Relaxed structures from a DFT study of Cd on Al's site in AlN (P63mc)

They can include metastable forms and reference structures, such as a clean host or a free molecule. Learned potentials proposed many of the starting structures, and made any amorphous part.

A periodic cell (Al149CdN150, charge +1, net moment 2 μB), relaxed in HSE06:
300
Lattice="15.5237 0 0 -7.7618 13.4439 0 0 0 14.9044" pbc="T T T"
Al 12.442 1.849 0.005
Al 9.272 1.866 0.006
Al -1.542 4.496 0
Al 7.746 4.501 0
Al 6.218 7.148 0
Al -0.002 7.153 0
Al 1.548 9.775 0.021
Al 4.698 9.786 0.006
Al -1.558 9.856 -0.001
Al 6.269 12.541 0.005
Al -6.192 12.55 0
Al -3.121 12.555 0
Al -0.076 12.587 0.021
N -0.004 1.791 1.896
N 3.102 1.793 1.895
N 6.208 1.794 1.897
N 9.306 1.805 1.903
N 12.419 1.8 1.9
N -1.549 4.485 1.897
N 1.551 4.48 1.895
N 4.653 4.48 1.896
N 7.755 4.486 1.899
N 10.865 4.484 1.896
N -3.102 7.172 1.895
N 0.002 7.169 1.896
N 3.104 7.169 1.897
N 6.209 7.163 1.899
N 9.314 7.171 1.896
N 4.663 9.846 1.903
N -4.655 9.861 1.895
N -1.548 9.862 1.897
N 1.555 9.854 1.903
N 7.763 9.858 1.896
N -6.205 12.549 1.897
N 6.215 12.545 1.9
N -3.105 12.55 1.896
N -0.003 12.553 1.903
N 3.105 12.548 2.149
Al 1.552 0.898 2.484
Al 4.653 0.9 2.485
Al 7.756 0.908 2.498
Al 13.973 0.898 2.49
Al 10.861 0.972 2.525
Al 0.001 3.585 2.484
Al 3.102 3.584 2.484
Al 6.205 3.589 2.485
Al 9.307 3.605 2.49
Al 12.422 3.601 2.487
Al -1.553 6.276 2.486
Al 1.553 6.269 2.485
Al 4.657 6.269 2.485
Al 7.763 6.275 2.487
Al 10.867 6.279 2.482
Al 6.223 8.948 2.49
Al -3.106 8.963 2.483
Al -0.009 8.952 2.492
Al 3.111 8.952 2.498
Al 9.318 8.962 2.482
Al 1.493 11.618 2.532
Al 4.719 11.61 2.526
Al 7.777 11.647 2.487
Al -4.657 11.651 2.486
Al -1.567 11.65 2.492
N 1.551 0.896 4.38
N 4.655 0.897 4.38
N 7.761 0.897 4.39
N 10.865 0.906 4.408
N 13.969 0.896 4.386
N -0.001 3.585 4.38
N 3.103 3.585 4.38
N 6.208 3.586 4.381
N 9.313 3.588 4.385
N 12.419 3.587 4.383
N -1.552 6.275 4.381
N 1.551 6.273 4.38
N 4.656 6.273 4.381
N 7.763 6.275 4.382
N 10.867 6.276 4.379
N -3.103 8.964 4.379
N 0.001 8.963 4.385
N 3.105 8.962 4.39
N 6.211 8.961 4.385
N 9.316 8.963 4.379
N 1.545 11.648 4.41
N 4.664 11.646 4.408
N -4.656 11.652 4.381
N -1.552 11.653 4.385
N 7.763 11.651 4.383
Al 0.002 1.795 4.969
Al 3.102 1.794 4.968
Al 6.202 1.797 4.97
Al 9.304 1.804 4.985
Al 12.428 1.802 4.983
Al -1.551 4.484 4.969
Al 1.551 4.48 4.968
Al 4.654 4.48 4.968
Al 7.758 4.485 4.969
Al 10.867 4.487 4.97
Al -3.105 7.172 4.968
Al -0.001 7.166 4.97
Al 3.104 7.163 4.97
Al 6.21 7.166 4.969
Al 9.315 7.172 4.968
Al 1.551 9.846 4.988
Al 4.661 9.845 4.985
Al -4.657 9.859 4.968
Al -1.555 9.858 4.971
Al 7.766 9.857 4.97
Al -6.207 12.549 4.969
Al 3.106 12.549 4.983
Al -3.109 12.55 4.97
Al -0.012 12.554 4.988
Al 6.222 12.552 4.983
N -0.001 1.793 6.864
N 3.103 1.793 6.864
N 6.206 1.794 6.864
N 9.313 1.795 6.876
N 12.419 1.794 6.875
N -1.552 4.482 6.864
N 1.551 4.481 6.864
N 4.655 4.481 6.864
N 7.759 4.482 6.864
N 10.866 4.484 6.864
N -3.105 7.171 6.864
N 0 7.169 6.865
N 3.104 7.167 6.864
N 6.208 7.169 6.864
N 9.314 7.171 6.864
N -4.657 9.859 6.864
N -1.553 9.859 6.865
N 1.552 9.859 6.878
N 4.658 9.857 6.876
N 7.763 9.859 6.864
N -6.21 12.548 6.864
N -3.106 12.549 6.865
N -0.001 12.548 6.878
N 3.104 12.548 6.877
N 6.21 12.548 6.875
Al 7.762 6.275 7.45
Al 1.552 0.897 7.451
Al 4.653 0.898 7.451
Al 7.755 0.902 7.452
Al 10.866 0.899 7.46
Al 13.975 0.899 7.454
Al 0 3.585 7.451
Al 3.103 3.585 7.451
Al 6.207 3.587 7.451
Al 9.313 3.593 7.451
Al 12.418 3.592 7.453
Al -1.554 6.274 7.451
Al 1.551 6.271 7.451
Al 4.657 6.271 7.451
Al 10.866 6.277 7.451
Al -3.107 8.962 7.451
Al -0.006 8.959 7.453
Al 3.106 8.955 7.452
Al 6.215 8.958 7.451
Al 9.316 8.962 7.451
Al -1.559 11.649 7.453
Al 7.767 11.649 7.453
Al -4.658 11.651 7.451
Al 1.552 11.652 7.462
Al 4.658 11.65 7.46
N 1.55 0.896 9.348
N 4.654 0.897 9.348
N 7.755 0.901 9.344
N 13.972 0.898 9.348
N -0.002 3.584 9.348
N 3.102 3.584 9.348
N 6.207 3.586 9.347
N 9.313 3.592 9.345
N 12.417 3.59 9.347
N -1.554 6.274 9.347
N 1.551 6.272 9.348
N 4.656 6.272 9.347
N 7.763 6.275 9.345
N 10.866 6.276 9.348
N -3.106 8.963 9.348
N -0.005 8.96 9.347
N 3.105 8.955 9.344
N 6.214 8.959 9.345
N 9.315 8.963 9.348
N -1.558 11.65 9.347
N 7.765 11.649 9.347
N -4.658 11.651 9.347
N 10.865 0.897 9.362
N 1.554 11.653 9.368
N 4.656 11.65 9.362
Al 0.001 1.794 9.936
Al 3.102 1.793 9.934
Al 6.202 1.797 9.933
Al 9.303 1.803 9.921
Al 12.425 1.801 9.926
Al -1.552 4.484 9.932
Al 1.551 4.479 9.934
Al 4.654 4.48 9.933
Al 7.758 4.485 9.931
Al 10.865 4.486 9.934
Al -3.106 7.171 9.933
Al -0.002 7.166 9.931
Al 3.104 7.162 9.933
Al 6.21 7.166 9.931
Al 9.314 7.171 9.933
Al 1.552 9.844 9.917
Al 4.66 9.845 9.921
Al -4.658 9.859 9.933
Al -1.556 9.858 9.932
Al 7.764 9.856 9.934
Al -6.208 12.548 9.932
Al -3.11 12.55 9.931
Al 6.219 12.55 9.926
Al -0.013 12.555 9.917
Al 3.11 12.551 9.94
N -0.002 1.792 11.835
N 3.101 1.793 11.832
N 6.202 1.796 11.832
N 9.293 1.808 11.812
N 12.428 1.804 11.821
N -1.55 4.485 11.829
N 1.55 4.479 11.832
N 4.653 4.479 11.83
N 7.754 4.486 11.826
N 10.864 4.484 11.833
N -3.104 7.172 11.831
N 0 7.166 11.829
N 3.103 7.162 11.832
N 6.209 7.162 11.826
N 9.314 7.171 11.831
N 1.554 9.841 11.815
N 4.659 9.834 11.812
N -4.656 9.86 11.831
N -1.551 9.861 11.832
N 7.762 9.857 11.833
N -6.206 12.549 11.829
N -3.108 12.551 11.829
N -0.015 12.559 11.815
N 6.223 12.551 11.821
N 3.11 12.551 11.876
Al 1.525 11.636 12.326
Al 1.552 0.896 12.417
Al 4.651 0.899 12.415
Al 7.753 0.907 12.408
Al 10.855 0.947 12.377
Al 13.971 0.897 12.414
Al -0.002 3.586 12.417
Al 3.102 3.584 12.416
Al 6.205 3.59 12.415
Al 9.305 3.6 12.415
Al 12.421 3.598 12.414
Al -1.554 6.275 12.414
Al 1.551 6.268 12.415
Al 4.658 6.269 12.415
Al 7.762 6.274 12.415
Al 10.866 6.278 12.417
Al 6.217 8.948 12.415
Al -3.106 8.963 12.416
Al -0.004 8.954 12.407
Al 3.109 8.951 12.408
Al 9.317 8.961 12.417
Al 4.695 11.617 12.376
Al 7.773 11.648 12.414
Al -4.657 11.651 12.414
Al -1.563 11.653 12.407
N 1.324 11.52 14.233
N 1.55 0.896 14.317
N 4.653 0.899 14.316
N 7.756 0.909 14.316
N 13.96 0.891 14.321
N 10.838 1.148 14.253
N -0.002 3.585 14.317
N 3.102 3.584 14.315
N 6.204 3.59 14.316
N 9.29 3.633 14.313
N 12.431 3.623 14.313
N -1.552 6.28 14.313
N 1.552 6.27 14.316
N 4.658 6.267 14.316
N 7.765 6.276 14.313
N 10.869 6.283 14.315
N -0.011 8.946 14.311
N 6.239 8.919 14.313
N -3.102 8.965 14.315
N 3.112 8.952 14.316
N 9.323 8.961 14.315
N 4.86 11.502 14.253
N -4.652 11.65 14.313
N 7.799 11.644 14.313
N -1.572 11.651 14.311
Cd 3.17 12.586 14.829
Al 0.001 1.794 14.901
Al 3.1 1.796 14.902
Al 6.194 1.806 14.902
Al 1.552 4.477 14.902
Al 4.651 4.478 14.902
Al 10.862 4.496 14.899
Al -3.105 7.174 14.901
Al 3.108 7.151 14.902
Al 9.315 7.171 14.901
Al 7.772 9.848 14.899
Al -4.655 9.858 14.901

A periodic cell (Al149CdN150, net moment 1 μB), relaxed in HSE06:
300
Lattice="15.5237 0 0 -7.7618 13.4439 0 0 0 14.9044" pbc="T T T"
Al 3.104 1.797 -0.001
Al -1.541 4.495 0.001
Al 1.555 4.48 -0.001
Al 4.653 4.48 -0.001
Al 7.749 4.495 0.001
Al -0.007 7.153 0.001
Al 6.215 7.153 0.001
Al -6.193 12.551 0.001
Al -3.123 12.551 0.001
N 0.001 1.794 1.898
N 3.104 1.795 1.898
N 6.207 1.794 1.898
N 9.307 1.803 1.902
N 12.425 1.803 1.902
N -1.547 4.485 1.901
N 1.554 4.481 1.898
N 4.654 4.48 1.898
N 7.755 4.485 1.901
N 10.866 4.482 1.897
N -3.104 7.17 1.897
N -0.001 7.163 1.901
N 3.104 7.169 1.898
N 6.209 7.163 1.901
N 9.312 7.17 1.897
N 1.546 9.848 1.902
N 4.662 9.848 1.902
N -4.658 9.86 1.897
N -1.554 9.859 1.897
N 7.762 9.859 1.897
N -0.013 12.549 1.902
N 6.221 12.549 1.902
N -6.204 12.551 1.901
N -3.112 12.551 1.901
N 3.104 12.548 2.177
Al 1.554 0.899 2.484
Al 4.654 0.899 2.484
Al 7.757 0.899 2.486
Al 13.975 0.899 2.486
Al 10.866 0.97 2.515
Al 0.002 3.586 2.484
Al 3.104 3.585 2.484
Al 6.206 3.586 2.484
Al 9.308 3.598 2.485
Al 12.424 3.598 2.485
Al -1.554 6.275 2.487
Al 1.552 6.271 2.484
Al 4.656 6.271 2.484
Al 7.762 6.275 2.487
Al 10.866 6.276 2.481
Al -3.107 8.962 2.481
Al -0.009 8.952 2.485
Al 3.104 8.958 2.486
Al 6.217 8.952 2.485
Al 9.315 8.962 2.481
Al 1.488 11.615 2.516
Al 4.72 11.615 2.516
Al -4.658 11.651 2.487
Al -1.567 11.65 2.485
Al 7.775 11.65 2.485
N 1.552 0.897 4.382
N 4.656 0.897 4.382
N 7.761 0.897 4.385
N 10.866 0.908 4.404
N 13.971 0.897 4.385
N 0 3.586 4.382
N 3.104 3.585 4.382
N 6.208 3.586 4.382
N 9.312 3.588 4.383
N 12.419 3.588 4.383
N -1.554 6.275 4.383
N 1.552 6.273 4.382
N 4.656 6.273 4.382
N 7.762 6.275 4.383
N 10.866 6.275 4.38
N -3.106 8.962 4.38
N -0.003 8.961 4.383
N 3.104 8.962 4.385
N 6.21 8.961 4.383
N 9.314 8.962 4.38
N 1.542 11.646 4.404
N 4.666 11.646 4.404
N -4.658 11.65 4.383
N -1.556 11.651 4.383
N 7.764 11.651 4.383
Al 0.003 1.795 4.968
Al 3.104 1.794 4.968
Al 6.205 1.795 4.968
Al 9.304 1.801 4.979
Al 12.427 1.801 4.979
Al -1.551 4.484 4.968
Al 1.552 4.481 4.968
Al 4.656 4.481 4.968
Al 7.759 4.484 4.968
Al 10.866 4.485 4.968
Al -3.107 7.171 4.968
Al -0.001 7.168 4.968
Al 3.104 7.166 4.968
Al 6.209 7.168 4.968
Al 9.314 7.171 4.968
Al 1.549 9.847 4.979
Al 4.659 9.847 4.979
Al -4.658 9.858 4.968
Al -1.556 9.858 4.968
Al 7.764 9.858 4.968
Al -6.207 12.549 4.968
Al -3.108 12.549 4.968
Al 3.104 12.548 4.971
Al -0.012 12.552 4.979
Al 6.22 12.552 4.979
N 0.001 1.794 6.863
N 3.104 1.793 6.865
N 6.207 1.794 6.863
N 9.313 1.794 6.872
N 12.419 1.794 6.872
N -1.552 4.482 6.864
N 1.552 4.481 6.865
N 4.656 4.481 6.865
N 7.76 4.482 6.864
N 10.866 4.483 6.864
N -3.106 7.171 6.865
N 0 7.169 6.864
N 3.104 7.168 6.863
N 6.208 7.169 6.864
N 9.314 7.171 6.865
N -4.658 9.859 6.865
N -1.555 9.858 6.864
N 1.551 9.858 6.872
N 4.657 9.858 6.872
N 7.762 9.858 6.864
N -6.209 12.549 6.864
N -3.106 12.549 6.864
N -0.002 12.548 6.872
N 3.104 12.548 6.866
N 6.21 12.548 6.872
Al 1.552 0.897 7.452
Al 4.656 0.897 7.452
Al 7.757 0.899 7.452
Al 10.866 0.896 7.458
Al 13.975 0.899 7.452
Al 0 3.586 7.452
Al 3.104 3.585 7.452
Al 6.208 3.586 7.452
Al 9.313 3.59 7.452
Al 12.418 3.59 7.452
Al -1.554 6.274 7.451
Al 1.552 6.273 7.452
Al 4.656 6.273 7.452
Al 7.762 6.274 7.451
Al 10.866 6.275 7.453
Al -3.106 8.962 7.453
Al -0.005 8.961 7.452
Al 3.104 8.958 7.452
Al 6.213 8.961 7.452
Al 9.314 8.962 7.453
Al -1.557 11.649 7.452
Al 7.765 11.65 7.452
Al -4.658 11.651 7.451
Al 1.553 11.652 7.458
Al 4.655 11.652 7.458
N 1.552 0.897 9.348
N 4.656 0.897 9.348
N 7.757 0.899 9.343
N 13.975 0.899 9.343
N 0 3.586 9.348
N 3.104 3.585 9.349
N 6.208 3.586 9.348
N 9.314 3.59 9.345
N 12.418 3.59 9.345
N -1.554 6.275 9.347
N 1.552 6.273 9.348
N 4.656 6.273 9.348
N 7.762 6.275 9.347
N 10.866 6.275 9.349
N -3.106 8.963 9.349
N -0.005 8.961 9.346
N 3.104 8.958 9.343
N 6.213 8.961 9.346
N 9.314 8.963 9.349
N -1.557 11.649 9.345
N 7.765 11.649 9.345
N -4.658 11.651 9.347
N 10.866 0.895 9.357
N 1.553 11.653 9.357
N 4.655 11.653 9.357
Al 0.001 1.794 9.937
Al 3.104 1.793 9.935
Al 6.207 1.794 9.937
Al 9.307 1.797 9.928
Al 12.424 1.797 9.928
Al -1.552 4.483 9.934
Al 1.552 4.482 9.935
Al 4.656 4.482 9.935
Al 7.76 4.483 9.934
Al 10.866 4.483 9.937
Al -3.105 7.17 9.936
Al -0.001 7.169 9.934
Al 3.104 7.168 9.937
Al 6.209 7.169 9.934
Al 9.313 7.17 9.936
Al -4.658 9.859 9.936
Al -1.554 9.859 9.937
Al 1.551 9.852 9.928
Al 4.657 9.852 9.928
Al 7.762 9.859 9.937
Al -6.209 12.548 9.934
Al -3.107 12.548 9.934
Al -0.008 12.551 9.928
Al 6.216 12.551 9.928
Al 3.104 12.548 9.956
N 0.003 1.795 11.834
N 3.104 1.794 11.832
N 6.204 1.795 11.834
N 9.298 1.804 11.816
N 12.433 1.804 11.816
N -1.549 4.485 11.829
N 1.553 4.481 11.832
N 4.655 4.481 11.832
N 7.757 4.485 11.829
N 10.866 4.482 11.835
N -3.105 7.17 11.833
N -0.001 7.165 11.829
N 3.104 7.166 11.834
N 6.209 7.165 11.829
N 9.313 7.17 11.833
N 1.55 9.84 11.816
N 4.658 9.841 11.816
N -4.658 9.859 11.833
N -1.553 9.859 11.835
N 7.761 9.859 11.835
N -6.205 12.55 11.829
N -3.11 12.55 11.829
N -0.018 12.556 11.816
N 6.226 12.556 11.816
N 3.104 12.548 11.873
Al 1.553 0.897 12.419
Al 4.654 0.897 12.419
Al 7.759 0.898 12.416
Al 10.866 0.939 12.403
Al 13.973 0.898 12.416
Al 0 3.587 12.419
Al 3.104 3.585 12.418
Al 6.208 3.587 12.419
Al 9.308 3.592 12.421
Al 12.424 3.592 12.421
Al -1.553 6.274 12.419
Al 1.551 6.272 12.419
Al 4.657 6.272 12.419
Al 7.761 6.274 12.419
Al 10.866 6.275 12.421
Al -3.106 8.962 12.421
Al -0.004 8.955 12.421
Al 3.104 8.96 12.416
Al 6.212 8.955 12.421
Al 9.314 8.962 12.421
Al 1.515 11.631 12.403
Al 4.693 11.631 12.403
Al -4.658 11.652 12.419
Al -1.562 11.653 12.421
Al 7.77 11.653 12.421
N 1.556 0.899 14.318
N 4.652 0.899 14.318
N 7.757 0.899 14.319
N 13.974 0.899 14.319
N 10.866 1.15 14.259
N 0.004 3.588 14.318
N 3.104 3.585 14.316
N 6.204 3.588 14.318
N 9.291 3.627 14.317
N 12.441 3.627 14.317
N -1.554 6.275 14.316
N 1.552 6.269 14.318
N 4.656 6.269 14.318
N 7.762 6.275 14.316
N 10.866 6.28 14.318
N -0.026 8.923 14.317
N 6.234 8.923 14.317
N -3.111 8.96 14.318
N 3.104 8.959 14.319
N 9.318 8.96 14.318
N 1.332 11.525 14.259
N 4.876 11.525 14.259
N -4.658 11.651 14.316
N -1.601 11.65 14.317
N 7.809 11.65 14.317
Cd 3.104 12.548 14.827
Al 0.004 1.795 14.902
Al 6.204 1.795 14.902
Al 9.293 1.842 14.9
Al 12.439 1.842 14.9
Al 10.866 4.488 14.898
Al -3.105 7.17 14.901
Al 3.104 7.165 14.902
Al 9.313 7.17 14.901
Al 1.52 9.817 14.9
Al 4.688 9.817 14.9
Al -4.658 9.859 14.901
Al -1.558 9.856 14.898
Al 7.766 9.856 14.898
Al -0.054 12.541 14.9
Al 6.261 12.541 14.9

A periodic cell (Al149CdN150, charge -1), relaxed in HSE06:
300
Lattice="15.5237 0 0 -7.7618 13.4439 0 0 0 14.9044" pbc="T T T"
Al -0.003 1.792 -0.001
Al 3.104 1.796 0.002
Al 6.211 1.792 -0.001
Al -1.544 4.492 0.004
Al 1.554 4.48 0.002
Al 4.654 4.48 0.002
Al 7.752 4.492 0.004
Al -3.105 7.17 -0.001
Al -0.005 7.157 0.004
Al 3.104 7.173 -0.001
Al 6.213 7.157 0.004
Al 9.313 7.17 -0.001
Al -4.658 9.86 -0.001
Cd 3.104 12.548 0.028
Al -6.197 12.551 0.004
Al -3.119 12.551 0.004
N -0.001 1.793 1.9
N 3.104 1.795 1.9
N 6.209 1.793 1.9
N 9.313 1.798 1.904
N 12.419 1.798 1.904
N -1.548 4.484 1.903
N 1.553 4.481 1.9
N 4.655 4.481 1.9
N 7.757 4.484 1.903
N 10.866 4.483 1.899
N -3.105 7.17 1.9
N -0.001 7.165 1.903
N 3.104 7.171 1.9
N 6.209 7.165 1.903
N 9.313 7.17 1.9
N -4.658 9.86 1.9
N -1.554 9.858 1.899
N 1.547 9.856 1.904
N 4.661 9.856 1.904
N 7.762 9.858 1.899
N -0.006 12.545 1.904
N 6.214 12.545 1.904
N -6.205 12.55 1.903
N -3.11 12.55 1.903
N 3.104 12.548 2.208
Al 1.551 0.897 2.485
Al 4.657 0.897 2.485
Al 7.767 0.893 2.483
Al 10.866 0.913 2.533
Al 13.964 0.893 2.483
Al 0 3.584 2.485
Al 3.104 3.585 2.486
Al 6.208 3.584 2.485
Al 9.312 3.587 2.484
Al 12.42 3.587 2.484
Al -1.553 6.274 2.487
Al 1.553 6.274 2.485
Al 4.655 6.274 2.485
Al 7.761 6.274 2.487
Al 10.866 6.274 2.482
Al -3.105 8.963 2.482
Al -0.001 8.961 2.484
Al 3.104 8.97 2.483
Al 6.209 8.961 2.484
Al 9.313 8.963 2.482
Al 1.537 11.643 2.533
Al 4.671 11.643 2.533
Al -4.658 11.652 2.487
Al -1.555 11.652 2.484
Al 7.763 11.652 2.484
N 1.553 0.897 4.383
N 4.655 0.897 4.383
N 7.76 0.897 4.388
N 10.866 0.934 4.431
N 13.971 0.897 4.388
N 0.001 3.586 4.383
N 3.104 3.585 4.384
N 6.207 3.586 4.383
N 9.31 3.593 4.384
N 12.422 3.593 4.384
N -1.554 6.275 4.385
N 1.552 6.272 4.383
N 4.656 6.272 4.383
N 7.762 6.275 4.385
N 10.866 6.276 4.382
N -3.107 8.962 4.382
N -0.006 8.956 4.384
N 3.104 8.962 4.388
N 6.214 8.956 4.385
N 9.315 8.962 4.382
N 1.519 11.633 4.431
N 4.689 11.633 4.431
N -4.658 11.65 4.385
N -1.561 11.651 4.384
N 7.77 11.651 4.384
Al 3.104 12.548 4.919
Al 0 1.793 4.966
Al 3.104 1.793 4.969
Al 6.208 1.793 4.966
Al 9.308 1.803 4.982
Al 12.424 1.803 4.982
Al -1.551 4.484 4.968
Al 1.552 4.481 4.969
Al 4.656 4.481 4.969
Al 7.76 4.484 4.968
Al 10.866 4.483 4.967
Al -3.106 7.171 4.968
Al -0.002 7.168 4.968
Al 3.104 7.17 4.966
Al 6.21 7.168 4.968
Al 9.314 7.171 4.968
Al 1.546 9.849 4.982
Al 4.662 9.849 4.982
Al -4.658 9.858 4.968
Al -1.554 9.858 4.967
Al 7.763 9.858 4.967
Al -6.207 12.548 4.968
Al -3.108 12.548 4.968
Al -0.012 12.548 4.982
Al 6.22 12.548 4.982
N 3.104 12.548 6.845
N 0.004 1.796 6.863
N 3.104 1.794 6.866
N 6.204 1.796 6.863
N 9.306 1.799 6.875
N 12.426 1.799 6.875
N -1.551 4.483 6.865
N 1.553 4.481 6.866
N 4.656 4.481 6.866
N 7.759 4.483 6.865
N 10.866 4.484 6.864
N -3.106 7.171 6.866
N -0.001 7.167 6.865
N 3.104 7.165 6.863
N 6.209 7.167 6.865
N 9.314 7.171 6.866
N 1.55 9.849 6.876
N 4.658 9.849 6.876
N -4.658 9.859 6.866
N -1.556 9.858 6.864
N 7.764 9.858 6.864
N -6.207 12.549 6.865
N -3.108 12.549 6.865
N -0.01 12.551 6.876
N 6.218 12.551 6.876
Al 10.866 0.892 7.438
Al 1.556 11.654 7.438
Al 4.652 11.654 7.438
Al 1.552 0.897 7.452
Al 4.656 0.897 7.452
Al 7.756 0.9 7.451
Al 13.976 0.9 7.451
Al 0 3.586 7.452
Al 3.104 3.585 7.453
Al 6.208 3.586 7.452
Al 9.313 3.59 7.453
Al 12.419 3.59 7.453
Al -1.553 6.274 7.453
Al 1.552 6.273 7.452
Al 4.656 6.273 7.452
Al 7.761 6.274 7.453
Al 10.866 6.274 7.454
Al -3.106 8.963 7.454
Al -0.004 8.96 7.453
Al 3.104 8.957 7.451
Al 6.212 8.96 7.453
Al 9.314 8.963 7.454
Al -1.557 11.65 7.453
Al 7.765 11.65 7.453
Al -4.658 11.652 7.453
N 1.553 0.897 9.349
N 4.655 0.897 9.349
N 7.754 0.901 9.339
N 10.866 0.897 9.339
N 13.978 0.901 9.339
N 0 3.586 9.349
N 6.208 3.586 9.349
N 9.314 3.593 9.345
N 12.418 3.593 9.345
N -1.554 6.274 9.349
N 1.552 6.273 9.349
N 4.657 6.273 9.349
N 7.762 6.274 9.349
N -0.007 8.959 9.345
N 3.104 8.955 9.339
N 6.215 8.959 9.345
N -1.56 11.648 9.345
N 7.768 11.648 9.345
N -4.658 11.651 9.349
N 1.552 11.652 9.339
N 4.657 11.652 9.339
N 3.104 3.585 9.351
N 10.866 6.275 9.351
N -3.106 8.962 9.351
N 9.315 8.962 9.351
Al 0 1.793 9.938
Al 3.104 1.792 9.938
Al 6.208 1.793 9.938
Al 9.31 1.795 9.921
Al 12.422 1.795 9.921
Al -1.553 4.482 9.937
Al 1.551 4.482 9.938
Al 4.657 4.482 9.938
Al 7.761 4.482 9.937
Al 10.866 4.481 9.94
Al -3.105 7.17 9.939
Al -0.001 7.17 9.937
Al 3.104 7.17 9.938
Al 6.209 7.17 9.937
Al 9.313 7.17 9.939
Al -4.658 9.859 9.939
Al -1.553 9.859 9.939
Al 1.552 9.855 9.921
Al 4.656 9.855 9.921
Al 7.761 9.859 9.94
Al -6.21 12.548 9.937
Al -3.106 12.548 9.937
Al 3.104 12.548 9.939
Al -0.004 12.55 9.921
Al 6.212 12.55 9.921
N 0.004 1.795 11.834
N 3.104 1.794 11.835
N 6.204 1.795 11.834
N 9.297 1.803 11.804
N 12.435 1.803 11.804
N -1.549 4.484 11.831
N 1.553 4.481 11.835
N 4.656 4.481 11.835
N 7.758 4.484 11.831
N 10.866 4.481 11.836
N -3.105 7.17 11.836
N -0.001 7.166 11.831
N 3.104 7.165 11.834
N 6.209 7.166 11.831
N 9.313 7.17 11.836
N 1.551 9.84 11.804
N 4.657 9.84 11.804
N -4.658 9.859 11.836
N -1.553 9.859 11.836
N 7.761 9.859 11.836
N -6.206 12.55 11.831
N -3.11 12.55 11.831
N 3.104 12.548 11.837
N -0.018 12.557 11.804
N 6.226 12.557 11.804
Al 1.552 0.896 12.422
Al 4.656 0.896 12.422
Al 7.764 0.895 12.414
Al 10.866 0.925 12.402
Al 13.967 0.895 12.414
Al -0.001 3.585 12.422
Al 3.104 3.585 12.421
Al 6.209 3.585 12.422
Al 9.31 3.583 12.423
Al 12.422 3.583 12.423
Al -1.552 6.273 12.422
Al 1.551 6.274 12.422
Al 4.657 6.274 12.422
Al 7.76 6.273 12.422
Al 10.866 6.273 12.424
Al -3.104 8.963 12.424
Al 0.003 8.961 12.423
Al 3.104 8.966 12.414
Al 6.205 8.961 12.423
Al 9.312 8.964 12.424
Al 1.527 11.637 12.402
Al 4.681 11.637 12.402
Al -4.658 11.653 12.422
Al -1.553 11.656 12.423
Al 7.761 11.656 12.423
N 10.866 1.146 14.231
N 1.336 11.527 14.231
N 4.872 11.527 14.231
N 1.556 0.9 14.321
N 4.653 0.9 14.321
N 7.758 0.898 14.317
N 13.973 0.898 14.317
N 0.004 3.587 14.321
N 3.104 3.585 14.319
N 6.204 3.587 14.321
N 9.29 3.624 14.319
N 12.441 3.624 14.319
N -1.553 6.274 14.319
N 1.553 6.269 14.321
N 4.655 6.269 14.321
N 7.761 6.274 14.319
N 10.866 6.279 14.32
N -0.023 8.923 14.319
N 6.231 8.923 14.319
N -3.11 8.96 14.32
N 3.104 8.96 14.317
N 9.318 8.96 14.32
N -4.658 11.652 14.319
N -1.598 11.652 14.319
N 7.807 11.652 14.319
Al 9.309 1.827 14.899
Al 12.422 1.827 14.899
Al 10.866 4.482 14.899
Al 1.524 9.838 14.899
Al 4.684 9.838 14.899
Al -1.553 9.859 14.899
Al 7.761 9.859 14.899
Al -0.032 12.534 14.899
Al 6.241 12.534 14.899
